Relaxed structures from a DFT study of one He atom in amorphous SiO2 of low density

They can include metastable forms, forms that only their symmetry keeps from distorting, and reference structures, such as a clean host or a free molecule. Many lattices were held, and may come from another functional. Learned potentials proposed many of the starting structures, and made any amorphous part.

A cell of the film with one added He (1 He, 72 O and 36 Si atoms), relaxed in r2SCAN+rVV10:
109
Lattice="12.0063 -0.0987 -0.417 -0.0958 12.1549 0.129 -0.4126 0.1279 12.502" pbc="T T T"
O 10.19 1.206 -0.216
O 7.91 2.517 -0.083
Si 7.575 4.076 -0.041
O 1.874 4.348 0.016
Si 10.811 10.12 0.1
O 11.819 11.396 0.12
O 8.91 4.935 0.349
O 1.628 7.009 0.289
O 11.699 8.78 0.275
O 7.887 12.047 0.28
O 0.762 1.865 0.492
Si 0.587 3.476 0.5
Si 1.279 8.532 0.71
O 7.233 9.529 0.698
Si 7.124 7.919 0.772
O 6.455 4.314 1.108
O 9.687 10.314 1.249
Si 8.119 10.767 1.257
O 8.51 7.335 1.399
Si 9.113 5.858 1.679
O 5.866 7.526 1.719
O 0.199 3.988 1.965
O 10.664 5.969 2.084
O 1.808 8.689 2.229
Si 6.73 4.466 2.694
O 8.221 5.139 2.846
O 7.693 11.127 2.788
Si -0.022 5.232 2.956
O 1.246 6.226 3.028
Si 5.296 7.027 3.156
O 3.712 7.221 3.247
O 5.597 5.435 3.303
Si 2.144 7.547 3.335
O 6.728 2.999 3.363
O 8.557 1.089 4.011
O 11.745 4.453 3.975
Si 8.332 11.612 4.206
O 6.034 7.861 4.352
O 9.695 10.738 4.398
Si 7.525 2.243 4.547
O 8.659 8.252 4.492
O 11.305 8.589 4.68
O 1.801 8.082 4.821
Si 9.864 9.238 5.008
Si 7.357 7.582 5.238
O 8.317 3.38 5.356
Si 11.403 5.008 5.441
O 7.395 5.966 5.386
O 6.447 1.528 5.519
O 9.87 5.46 5.521
O 7.446 11.328 5.558
Si 0.552 7.969 5.842
Si 8.437 4.867 5.94
O 0.29 6.408 6.165
Si 6.512 0.108 6.293
O 4.988 11.514 6.303
O 11.626 3.81 6.473
O 9.769 9.328 6.626
O 7.398 8.203 6.755
O 3.27 9.577 7.115
O 2.558 12.131 7.195
O 0.882 8.648 7.276
Si 3.802 11.085 7.292
O 8.223 4.742 7.544
Si 8.815 8.423 7.557
O 6.924 0.433 7.844
O 1.358 2.208 7.831
O 9.515 6.984 7.837
O 10.799 1.676 7.883
Si -0.069 2.931 8.102
Si 2.228 8.85 8.139
Si 1.854 0.731 8.258
Si 8.76 5.796 8.645
O 2.855 7.446 8.662
Si 11.126 0.372 8.809
O 4.416 11.126 8.789
O 0.427 12.028 8.782
O 9.809 11.48 8.913
O 8.67 9.099 8.987
Si 6.958 0.343 9.475
O 2.904 0.892 9.497
O -0.001 3.779 9.467
O 7.616 6.516 9.509
O 1.969 9.744 9.493
O 9.746 5.001 9.612
O 5.062 6.543 9.788
Si 8.887 10.459 9.784
O 7.38 11.011 9.982
Si 4.039 12.079 10.045
Si 11.201 4.593 10.102
Si 3.598 7.113 10.068
O 5.527 0.696 10.185
O 11.437 0.857 10.317
O 8.025 1.29 10.27
Si 6.441 6.324 10.584
O 0.126 5.99 10.781
O 2.775 6.018 10.914
O 3.675 8.467 10.972
Si 2.683 9.75 10.977
O 6.545 4.785 11.092
O 9.611 10.183 11.189
O 3.53 11.108 11.233
O 11.003 3.817 11.507
He 3.938 2.763 11.839
Si 1.42 5.917 11.762
O 6.53 7.386 11.804
Si 11.283 0.866 11.919
Si 8.214 1.312 11.901
O 1.6 9.646 12.161

A cell of the film with one added He (1 He, 72 O and 36 Si atoms), relaxed in r2SCAN+rVV10:
109
Lattice="12.0063 -0.0987 -0.417 -0.0958 12.1549 0.129 -0.4126 0.1279 12.502" pbc="T T T"
O 10.193 1.209 -0.224
O 7.919 2.527 -0.08
Si 7.581 4.085 -0.04
O 1.88 4.351 0.017
Si 10.81 10.125 0.1
O 11.82 11.4 0.117
O 1.626 7.013 0.291
O 11.697 8.785 0.274
O 7.888 12.057 0.283
O 8.914 4.946 0.352
O 0.764 1.869 0.493
Si 0.59 3.48 0.498
Si 1.278 8.537 0.709
O 7.236 9.537 0.698
Si 7.128 7.927 0.771
O 6.459 4.32 1.107
O 9.69 10.325 1.252
Si 8.12 10.775 1.258
O 8.514 7.346 1.402
Si 9.115 5.867 1.683
O 5.869 7.533 1.716
O 0.197 3.995 1.961
O 10.666 5.977 2.09
O 1.804 8.695 2.229
Si 6.73 4.474 2.693
O 8.22 5.149 2.847
O 7.693 11.134 2.789
Si -0.019 5.237 2.954
O 1.251 6.229 3.025
Si 5.297 7.034 3.153
O 3.714 7.232 3.243
O 5.595 5.442 3.3
Si 2.144 7.553 3.333
O 6.729 3.006 3.363
O 8.558 1.096 4.011
O 11.752 4.457 3.973
He 0.845 11.292 4.017
Si 8.333 11.619 4.206
O 6.034 7.868 4.35
O 9.695 10.744 4.397
Si 7.526 2.251 4.546
O 8.659 8.258 4.493
O 11.304 8.593 4.684
O 1.8 8.086 4.819
Si 9.864 9.245 5.009
Si 7.357 7.588 5.237
O 8.319 3.386 5.355
Si 11.402 5.014 5.437
O 7.393 5.972 5.388
O 6.447 1.535 5.518
O 9.87 5.471 5.508
O 7.446 11.336 5.559
Si 0.552 7.972 5.843
Si 8.44 4.875 5.937
O 0.291 6.41 6.167
Si 6.512 0.115 6.293
O 4.987 11.52 6.301
O 11.612 3.813 6.469
O 9.766 9.34 6.626
O 7.396 8.21 6.754
O 3.273 9.579 7.115
O 2.554 12.131 7.188
O 0.885 8.652 7.276
Si 3.802 11.089 7.289
O 8.235 4.75 7.542
Si 8.813 8.433 7.556
O 6.921 0.439 7.845
O 1.35 2.209 7.818
O 9.518 6.996 7.835
O 10.794 1.68 7.884
Si -0.075 2.934 8.096
Si 2.23 8.854 8.14
Si 1.848 0.733 8.248
Si 8.767 5.805 8.643
O 2.857 7.45 8.667
Si 11.125 0.376 8.809
O 4.412 11.134 8.787
O 0.422 12.031 8.774
O 9.806 11.487 8.919
O 8.663 9.108 8.987
Si 6.952 0.351 9.475
O 2.898 0.9 9.487
O 0.003 3.783 9.46
O 7.62 6.522 9.505
O 1.969 9.75 9.492
O 9.755 5.015 9.611
O 5.068 6.554 9.79
Si 8.881 10.466 9.788
O 7.374 11.02 9.986
Si 4.032 12.089 10.04
Si 11.209 4.598 10.097
Si 3.603 7.122 10.072
O 5.52 0.707 10.182
O 11.447 0.862 10.315
O 8.019 1.3 10.27
Si 6.447 6.332 10.583
O 0.138 5.992 10.776
O 2.786 6.028 10.924
O 3.679 8.479 10.972
Si 2.682 9.758 10.976
O 6.552 4.793 11.093
O 9.604 10.186 11.192
O 3.523 11.121 11.23
O 11.01 3.82 11.501
Si 1.427 5.921 11.764
O 6.539 7.394 11.803
Si 11.287 0.87 11.916
Si 8.216 1.32 11.9
O 1.599 9.65 12.161

A cell of the film with one added He (1 He, 72 O and 36 Si atoms), relaxed in r2SCAN+rVV10:
109
Lattice="12.0063 -0.0987 -0.417 -0.0958 12.1549 0.129 -0.4126 0.1279 12.502" pbc="T T T"
O 10.192 1.194 -0.226
O 7.916 2.509 -0.085
Si 7.579 4.068 -0.045
O 1.881 4.334 0.012
Si 10.811 10.109 0.094
O 11.82 11.384 0.112
O 8.913 4.928 0.346
O 1.626 6.996 0.286
O 11.698 8.769 0.269
O 7.888 12.039 0.277
O 0.763 1.853 0.488
Si 0.591 3.465 0.494
Si 1.278 8.519 0.705
O 7.235 9.52 0.694
Si 7.127 7.91 0.767
O 6.457 4.303 1.103
O 9.689 10.306 1.245
Si 8.12 10.758 1.253
O 8.513 7.328 1.397
Si 9.115 5.849 1.677
O 5.868 7.516 1.712
O 0.199 3.978 1.958
O 10.666 5.959 2.083
O 1.805 8.677 2.225
Si 6.73 4.457 2.688
O 8.221 5.13 2.842
O 7.693 11.117 2.784
Si -0.02 5.22 2.951
O 1.25 6.213 3.023
Si 5.297 7.018 3.149
O 3.714 7.214 3.24
O 5.596 5.426 3.297
Si 2.144 7.536 3.329
O 6.728 2.99 3.358
O 8.557 1.079 4.007
O 11.749 4.439 3.969
Si 8.332 11.602 4.202
O 6.035 7.852 4.345
O 9.695 10.728 4.393
Si 7.525 2.234 4.542
O 8.66 8.241 4.488
He 2.496 2.717 4.74
O 11.306 8.58 4.678
O 1.801 8.071 4.815
Si 9.864 9.229 5.005
Si 7.357 7.571 5.232
O 8.318 3.369 5.352
Si 11.403 4.997 5.434
O 7.395 5.956 5.382
O 6.446 1.517 5.513
O 9.87 5.452 5.508
O 7.446 11.319 5.554
Si 0.552 7.957 5.839
Si 8.439 4.857 5.933
O 0.29 6.395 6.16
Si 6.511 0.098 6.288
O 4.987 11.502 6.297
O 11.62 3.798 6.466
O 9.767 9.322 6.622
O 7.397 8.193 6.749
O 3.274 9.561 7.113
O 2.555 12.112 7.186
O 0.885 8.635 7.272
Si 3.803 11.07 7.286
O 8.231 4.734 7.538
Si 8.813 8.415 7.552
O 6.921 0.423 7.84
O 1.354 2.191 7.815
O 9.518 6.979 7.83
O 10.796 1.664 7.877
Si -0.071 2.918 8.093
Si 2.23 8.836 8.136
Si 1.849 0.715 8.246
Si 8.767 5.787 8.638
O 2.856 7.432 8.662
Si 11.124 0.36 8.804
O 4.414 11.116 8.784
O 0.423 12.014 8.772
O 9.806 11.47 8.912
O 8.663 9.091 8.982
Si 6.953 0.335 9.47
O 2.899 0.881 9.485
O 0.006 3.763 9.458
O 7.623 6.504 9.504
O 1.97 9.732 9.488
O 9.758 4.995 9.603
O 5.069 6.537 9.783
Si 8.882 10.45 9.782
O 7.375 11.004 9.981
Si 4.035 12.07 10.037
Si 11.211 4.581 10.092
Si 3.604 7.104 10.067
O 5.522 0.69 10.178
O 11.443 0.847 10.31
O 8.02 1.283 10.266
Si 6.447 6.314 10.579
O 0.14 5.975 10.77
O 2.788 6.01 10.92
O 3.68 8.461 10.968
Si 2.683 9.74 10.973
O 6.55 4.776 11.088
O 9.606 10.17 11.186
O 3.525 11.102 11.226
O 11.01 3.806 11.498
Si 1.428 5.904 11.759
O 6.537 7.377 11.799
Si 11.285 0.855 11.911
Si 8.215 1.303 11.896
O 1.6 9.632 12.156

A cell of the film with one added He (1 He, 72 O and 36 Si atoms), relaxed in r2SCAN+rVV10:
109
Lattice="12.0063 -0.0987 -0.417 -0.0958 12.1549 0.129 -0.4126 0.1279 12.502" pbc="T T T"
O 10.218 1.196 -0.219
O 7.945 2.519 -0.084
Si 7.609 4.078 -0.047
O 1.89 4.348 0.001
Si 10.837 10.118 0.093
O 11.849 11.391 0.107
O 8.943 4.939 0.342
O 1.654 7.011 0.281
O 11.722 8.778 0.27
O 7.91 12.05 0.28
O 0.789 1.862 0.49
Si 0.609 3.472 0.494
Si 1.304 8.533 0.702
O 7.261 9.531 0.69
Si 7.154 7.92 0.761
O 6.488 4.316 1.101
O 9.715 10.318 1.244
Si 8.145 10.767 1.252
O 8.544 7.341 1.385
Si 9.145 5.864 1.67
O 5.9 7.525 1.711
O 0.226 3.987 1.96
O 10.697 5.975 2.075
O 1.835 8.69 2.22
Si 6.762 4.47 2.686
O 8.251 5.149 2.838
O 7.72 11.122 2.785
Si 0.008 5.234 2.948
O 1.279 6.225 3.017
Si 5.326 7.026 3.147
O 3.743 7.224 3.235
O 5.625 5.434 3.295
Si 2.174 7.548 3.324
O 6.767 3.002 3.356
O 8.591 1.086 4.002
O 11.774 4.459 3.967
Si 8.36 11.61 4.202
O 6.062 7.858 4.346
O 9.721 10.733 4.396
Si 7.567 2.247 4.538
O 8.686 8.248 4.483
O 11.333 8.584 4.669
O 1.831 8.082 4.81
He -0.158 1.422 4.867
Si 9.892 9.232 5.002
Si 7.386 7.577 5.23
O 8.368 3.381 5.341
Si 11.434 5.013 5.435
O 7.424 5.961 5.377
O 6.488 1.539 5.517
O 9.903 5.474 5.515
O 7.472 11.333 5.555
Si 0.582 7.969 5.834
Si 8.473 4.868 5.93
O 0.325 6.408 6.163
Si 6.542 0.119 6.289
O 5.012 11.535 6.295
O 11.648 3.807 6.46
O 9.8 9.317 6.62
O 7.428 8.196 6.747
O 3.293 9.597 7.099
O 2.584 12.151 7.192
O 0.911 8.656 7.264
Si 3.827 11.103 7.283
O 8.256 4.738 7.533
Si 8.843 8.417 7.553
O 6.95 0.438 7.842
O 1.381 2.221 7.845
O 9.543 6.98 7.844
O 10.82 1.677 7.877
Si -0.053 2.938 8.099
Si 2.258 8.862 8.124
Si 1.878 0.741 8.26
Si 8.774 5.793 8.642
O 2.891 7.458 8.64
Si 11.151 0.374 8.805
O 4.441 11.135 8.78
O 0.453 12.033 8.776
O 9.836 11.48 8.911
O 8.691 9.102 8.979
Si 6.983 0.346 9.473
O 2.927 0.893 9.501
O -0.002 3.796 9.458
O 7.619 6.519 9.485
O 1.997 9.749 9.482
O 9.738 4.998 9.631
O 5.072 6.529 9.792
Si 8.91 10.459 9.779
O 7.404 11.013 9.978
Si 4.064 12.08 10.041
Si 11.199 4.593 10.106
Si 3.611 7.111 10.054
O 5.552 0.698 10.183
O 11.465 0.863 10.311
O 8.05 1.292 10.269
Si 6.459 6.321 10.576
O 0.116 5.995 10.791
O 2.767 6.019 10.881
O 3.691 8.46 10.966
Si 2.706 9.748 10.969
O 6.58 4.784 11.086
O 9.632 10.178 11.184
O 3.56 11.103 11.225
O 11.018 3.803 11.506
Si 1.426 5.919 11.75
O 6.556 7.387 11.793
Si 11.311 0.863 11.913
Si 8.242 1.311 11.899
O 1.62 9.648 12.15

A cell of the film with one added He (1 He, 72 O and 36 Si atoms), relaxed in r2SCAN+rVV10:
109
Lattice="12.4494 0.5335 -0.5064 0.535 12.3085 0.1234 -0.499 0.114 12.1183" pbc="T T T"
O 7.395 6.507 -0.125
O 11.622 1.93 -0.027
Si 11.581 10.514 0.04
Si 7.785 3.301 0.052
Si 4.271 9.173 0.072
Si 10.778 3.229 0.425
O 9.21 2.827 0.679
O 11.168 6.376 0.656
Si 6.344 5.663 0.793
O 2.916 9.687 0.787
O 10.359 10.084 1.003
O 6.961 4.201 1.122
O 1.227 7.669 1.227
Si 2.053 6.275 1.268
O 5.174 8.563 1.27
O 0.437 10.138 1.497
O 11.476 3.984 1.694
Si 1.691 9.156 1.688
Si 11.988 5.534 1.798
O 1.133 5.14 1.963
O 3.429 6.599 2.072
O 6.025 6.345 2.228
Si 4.816 7.409 2.363
Si 10.289 9.871 2.603
O 8.741 9.586 3.024
O 11.264 8.665 3.057
O 2.138 9.083 3.229
O 11.706 6.115 3.275
O 10.783 11.209 3.4
O 4.627 8.129 3.787
O 6.635 10.901 4.04
Si 11.685 7.509 4.103
O 3.961 10.668 4.098
Si 3.415 9.138 4.21
Si 7.958 10.027 4.372
O 9.524 0.932 4.811
Si 5.264 11.237 4.85
Si 10.385 11.66 4.904
O 4.695 0.523 5.035
O 0.691 7.245 5.257
O 10.584 7.475 5.29
O 7.504 8.76 5.251
O 9.007 10.881 5.289
O 7.027 1.647 5.551
O 2.923 8.653 5.654
Si 8.616 1.763 5.848
O 9.028 3.325 5.756
O 11.557 11.296 5.948
Si 5.608 1.222 6.191
O 5.224 10.45 6.274
Si 1.704 7.874 6.361
O 4.838 2.496 6.812
O 7.543 5.272 6.809
Si 10.205 7.047 6.802
Si 7.447 8.476 6.841
O 10.109 5.434 6.903
Si 8.881 4.402 6.95
O 6.208 7.457 7.103
O 2.317 6.66 7.246
O 0.936 9.007 7.217
Si 12.479 10.797 7.162
O 8.852 7.792 7.266
O 8.915 1.215 7.357
O 6.414 12.409 7.472
Si 5.979 10.85 7.649
O 5.186 5.002 7.675
Si 6.436 5.99 7.74
O 7.231 9.821 7.738
O 11.366 7.45 7.826
O 2.92 4.03 7.903
Si 4.482 3.579 7.962
O 0.951 11.484 8.262
O 8.777 3.607 8.36
Si 2.391 5.496 8.377
O 11.592 10.276 8.432
Si 8.668 2.03 8.745
O 0.893 5.284 8.938
O 4.992 10.72 8.91
O 7.205 1.635 9.3
O 6.836 6.269 9.281
O 4.932 2.955 9.397
Si -0.102 6.41 9.502
O 3.342 5.979 9.602
Si 12.382 9.699 9.739
O 9.812 1.736 9.815
Si 1.376 11.671 9.834
O 0.67 7.759 9.958
O 2.937 12.077 9.954
Si 5.834 1.818 10.148
Si 4.461 11.55 10.196
O 4.935 0.483 10.304
O 11.622 6.367 10.285
O -0.121 0.419 10.483
O 9.073 6.58 10.593
O 1.123 10.229 10.555
Si 7.581 5.977 10.665
Si 10.927 1.106 10.783
O 7.572 4.366 10.881
O 11.35 9.543 10.977
Si 3.348 6.428 11.14
He 7.523 9.738 11.051
Si 10.42 5.989 11.245
O 3.503 8.046 11.18
O 10.336 4.377 11.3
O 10.829 12.023 11.411
O 4.472 10.532 11.454
O 6.318 2.229 11.647
O 1.974 5.958 11.882
O 4.531 5.679 11.961

A cell of the film with one added He (1 He, 72 O and 36 Si atoms), relaxed in r2SCAN+rVV10:
109
Lattice="12.4494 0.5335 -0.5064 0.535 12.3085 0.1234 -0.499 0.114 12.1183" pbc="T T T"
O 7.395 6.507 -0.123
O 11.623 1.933 -0.027
Si 11.582 10.515 0.041
Si 7.787 3.301 0.052
Si 4.275 9.171 0.074
Si 10.778 3.231 0.426
O 9.211 2.826 0.679
O 11.171 6.379 0.656
Si 6.344 5.66 0.794
O 2.92 9.688 0.786
He 7.36 11.598 0.86
O 10.361 10.084 1.005
O 6.962 4.198 1.122
O 1.231 7.67 1.227
Si 2.055 6.274 1.269
O 5.174 8.558 1.273
O 0.44 10.138 1.497
O 11.476 3.986 1.694
Si 1.695 9.157 1.687
Si 11.99 5.535 1.798
O 1.134 5.14 1.962
O 3.429 6.595 2.075
O 6.025 6.341 2.23
Si 4.816 7.404 2.365
Si 10.293 9.872 2.605
O 8.745 9.588 3.028
O 11.268 8.666 3.058
O 2.142 9.085 3.228
O 11.708 6.116 3.275
O 10.787 11.21 3.403
O 4.629 8.124 3.789
O 6.646 10.907 4.049
Si 11.687 7.509 4.104
O 3.971 10.665 4.094
Si 3.419 9.138 4.209
Si 7.965 10.027 4.378
O 9.519 0.931 4.809
Si 5.269 11.237 4.852
Si 10.391 11.66 4.908
O 4.694 0.523 5.036
O 0.692 7.246 5.26
O 10.583 7.474 5.289
O 7.505 8.759 5.253
O 9.019 10.872 5.298
O 7.026 1.649 5.552
O 2.924 8.656 5.653
Si 8.614 1.763 5.848
O 9.029 3.325 5.756
O 11.567 11.307 5.949
Si 5.607 1.222 6.192
O 5.225 10.449 6.275
Si 1.706 7.876 6.362
O 4.835 2.495 6.813
O 7.545 5.272 6.81
Si 10.205 7.047 6.802
Si 7.448 8.475 6.843
O 10.11 5.433 6.904
Si 8.883 4.402 6.951
O 6.208 7.455 7.104
O 2.32 6.663 7.247
O 0.938 9.009 7.219
Si 12.484 10.802 7.164
O 8.853 7.791 7.268
O 8.916 1.215 7.356
O 6.414 12.408 7.472
O 5.189 5 7.676
Si 6.437 5.989 7.74
O 7.231 9.82 7.74
Si 5.979 10.849 7.65
O 11.368 7.452 7.823
O 2.92 4.031 7.903
Si 4.482 3.579 7.963
O 0.96 11.484 8.267
O 8.779 3.607 8.36
Si 2.393 5.498 8.377
O 11.595 10.28 8.432
Si 8.67 2.03 8.745
O 0.895 5.287 8.938
O 4.993 10.72 8.911
O 7.207 1.634 9.3
O 6.838 6.267 9.282
O 4.933 2.953 9.397
Si -0.102 6.411 9.501
O 3.344 5.979 9.602
Si 12.382 9.701 9.74
O 9.815 1.735 9.813
Si 1.38 11.67 9.84
O 0.669 7.76 9.959
O 2.941 12.075 9.964
Si 5.836 1.817 10.148
Si 4.465 11.548 10.2
O 4.939 0.481 10.306
O 11.621 6.366 10.282
O -0.118 0.419 10.487
O 9.073 6.583 10.595
O 1.124 10.229 10.559
Si 7.582 5.978 10.666
Si 10.928 1.107 10.784
O 7.575 4.366 10.882
O 11.348 9.546 10.977
Si 3.349 6.428 11.14
Si 10.421 5.991 11.245
O 3.506 8.046 11.18
O 10.335 4.379 11.301
O 10.829 12.025 11.416
O 4.482 10.527 11.456
O 6.319 2.231 11.646
O 1.975 5.959 11.882
O 4.531 5.678 11.963

A cell of the film with one added He (1 He, 72 O and 36 Si atoms), relaxed in r2SCAN+rVV10:
109
Lattice="12.4494 0.5335 -0.5064 0.535 12.3085 0.1234 -0.499 0.114 12.1183" pbc="T T T"
O 7.386 6.502 -0.128
O 11.618 1.933 -0.031
Si 7.781 3.298 0.049
Si 11.576 10.517 0.037
Si 4.27 9.169 0.071
Si 10.773 3.231 0.422
O 9.206 2.826 0.676
O 11.164 6.378 0.651
Si 6.335 5.656 0.789
O 2.916 9.687 0.783
O 10.354 10.09 1.001
O 6.954 4.194 1.118
O 1.224 7.67 1.222
Si 2.048 6.274 1.263
O 5.17 8.557 1.271
O 0.435 10.139 1.492
O 11.47 3.986 1.691
Si 1.689 9.157 1.682
Si 11.983 5.535 1.793
O 1.127 5.14 1.957
He 7.788 0.407 2.069
O 3.422 6.595 2.069
O 6.017 6.337 2.225
Si 4.81 7.402 2.362
Si 10.287 9.874 2.601
O 8.739 9.591 3.023
O 11.26 8.665 3.051
O 2.135 9.083 3.224
O 11.702 6.116 3.271
O 10.785 11.209 3.401
O 4.621 8.122 3.786
O 6.637 10.905 4.046
Si 11.679 7.51 4.099
O 3.963 10.663 4.09
Si 3.412 9.136 4.205
Si 7.959 10.027 4.373
O 9.513 0.932 4.804
Si 5.26 11.236 4.848
Si 10.385 11.661 4.903
O 4.686 0.522 5.033
O 7.5 8.759 5.248
O 0.684 7.248 5.255
O 10.575 7.475 5.283
O 9.012 10.875 5.292
O 7.019 1.647 5.549
O 2.917 8.655 5.649
Si 8.608 1.763 5.843
O 9.021 3.325 5.75
O 11.56 11.309 5.947
Si 5.599 1.22 6.188
O 5.215 10.448 6.272
Si 1.698 7.876 6.357
O 4.829 2.494 6.809
O 7.538 5.273 6.804
Si 10.199 7.047 6.796
Si 7.442 8.474 6.839
Si 8.876 4.402 6.945
O 10.104 5.434 6.897
O 6.202 7.455 7.1
O 2.312 6.662 7.242
O 0.932 9.01 7.214
Si 12.478 10.803 7.161
O 8.847 7.791 7.264
O 8.911 1.216 7.351
O 6.405 12.407 7.469
Si 5.971 10.848 7.647
O 5.181 4.998 7.671
Si 6.43 5.988 7.735
O 7.223 9.819 7.736
O 11.363 7.452 7.816
O 2.913 4.03 7.901
Si 4.476 3.577 7.959
O 0.954 11.485 8.264
O 8.773 3.608 8.354
Si 2.386 5.498 8.373
O 11.588 10.281 8.428
Si 8.665 2.031 8.739
O 0.888 5.286 8.935
O 4.984 10.716 8.908
O 7.202 1.634 9.294
O 6.83 6.264 9.277
O 4.928 2.952 9.394
Si -0.109 6.411 9.496
O 3.338 5.98 9.597
Si 12.374 9.701 9.737
O 9.81 1.737 9.808
Si 1.374 11.67 9.838
O 0.661 7.761 9.955
O 2.936 12.073 9.963
Si 5.832 1.815 10.143
Si 4.46 11.546 10.197
O 4.935 0.479 10.3
O 11.612 6.367 10.277
O -0.123 0.421 10.483
O 9.065 6.58 10.591
O 1.115 10.229 10.557
Si 7.574 5.974 10.662
Si 10.923 1.109 10.78
O 7.567 4.362 10.878
O 11.34 9.547 10.974
Si 3.343 6.427 11.136
Si 10.413 5.99 11.24
O 3.502 8.045 11.177
O 10.33 4.378 11.297
O 10.824 12.027 11.411
O 4.478 10.527 11.454
O 6.316 2.224 11.642
O 1.967 5.959 11.876
O 4.522 5.674 11.958

A cell of the film with one added He (1 He, 72 O and 36 Si atoms), relaxed in r2SCAN+rVV10:
109
Lattice="12.4494 0.5335 -0.5064 0.535 12.3085 0.1234 -0.499 0.114 12.1183" pbc="T T T"
O 7.394 6.506 -0.126
O 11.621 1.931 -0.028
Si 11.581 10.514 0.039
Si 7.784 3.3 0.053
Si 4.269 9.172 0.071
Si 10.777 3.229 0.425
O 9.209 2.826 0.679
O 11.167 6.376 0.656
Si 6.342 5.661 0.792
O 2.914 9.687 0.785
O 10.357 10.083 1
O 6.959 4.199 1.122
O 1.226 7.669 1.226
Si 2.052 6.274 1.267
O 5.171 8.562 1.27
O 0.436 10.137 1.498
O 11.475 3.984 1.694
Si 1.691 9.156 1.687
Si 11.988 5.533 1.797
O 1.132 5.139 1.961
O 3.427 6.599 2.072
O 6.023 6.345 2.226
Si 4.814 7.408 2.362
Si 10.289 9.87 2.601
O 8.741 9.584 3.022
O 11.265 8.665 3.055
O 2.138 9.083 3.228
O 11.709 6.115 3.275
O 10.782 11.208 3.398
He 8.661 5.619 3.557
O 4.627 8.129 3.786
O 6.635 10.899 4.038
Si 11.686 7.509 4.102
O 3.961 10.667 4.097
Si 3.415 9.138 4.209
Si 7.958 10.025 4.37
O 9.523 0.931 4.81
Si 5.264 11.236 4.848
Si 10.384 11.658 4.902
O 4.694 0.522 5.033
O 7.504 8.758 5.25
O 0.692 7.246 5.256
O 10.585 7.476 5.289
O 9.006 10.879 5.287
O 7.027 1.646 5.55
O 2.923 8.654 5.654
Si 8.615 1.761 5.847
O 9.028 3.323 5.755
O 11.556 11.294 5.946
Si 5.607 1.221 6.19
O 5.225 10.449 6.272
Si 1.704 7.874 6.36
O 4.838 2.495 6.811
O 7.543 5.271 6.808
Si 10.205 7.047 6.801
Si 7.447 8.475 6.84
Si 8.881 4.401 6.949
O 10.108 5.433 6.899
O 6.208 7.455 7.103
O 2.316 6.66 7.246
O 0.936 9.007 7.217
Si 12.477 10.797 7.161
O 8.852 7.791 7.266
O 8.914 1.214 7.357
O 6.413 12.408 7.471
Si 5.979 10.849 7.648
O 5.185 5.001 7.673
Si 6.435 5.989 7.738
O 7.23 9.82 7.737
O 11.367 7.449 7.825
O 2.918 4.029 7.902
Si 4.481 3.578 7.96
O 0.95 11.484 8.261
O 8.777 3.607 8.358
Si 2.39 5.496 8.377
O 11.592 10.275 8.431
Si 8.667 2.03 8.744
O 0.892 5.283 8.938
O 4.992 10.719 8.909
O 7.204 1.634 9.299
O 6.836 6.265 9.28
O 4.931 2.954 9.396
Si -0.103 6.409 9.502
O 3.341 5.978 9.601
Si 12.382 9.699 9.738
O 9.811 1.736 9.815
Si 1.376 11.671 9.833
O 0.67 7.759 9.957
O 2.937 12.076 9.953
Si 5.833 1.817 10.147
Si 4.461 11.549 10.195
O 4.934 0.482 10.303
O 11.621 6.367 10.285
O -0.121 0.42 10.482
O 9.072 6.579 10.592
O 1.123 10.229 10.553
Si 7.58 5.975 10.664
Si 10.926 1.106 10.782
O 7.572 4.364 10.881
O 11.35 9.544 10.977
Si 3.347 6.427 11.139
Si 10.419 5.989 11.245
O 3.502 8.046 11.178
O 10.335 4.377 11.3
O 10.829 12.023 11.411
O 4.473 10.53 11.453
O 6.317 2.228 11.646
O 1.973 5.958 11.881
O 4.53 5.678 11.96
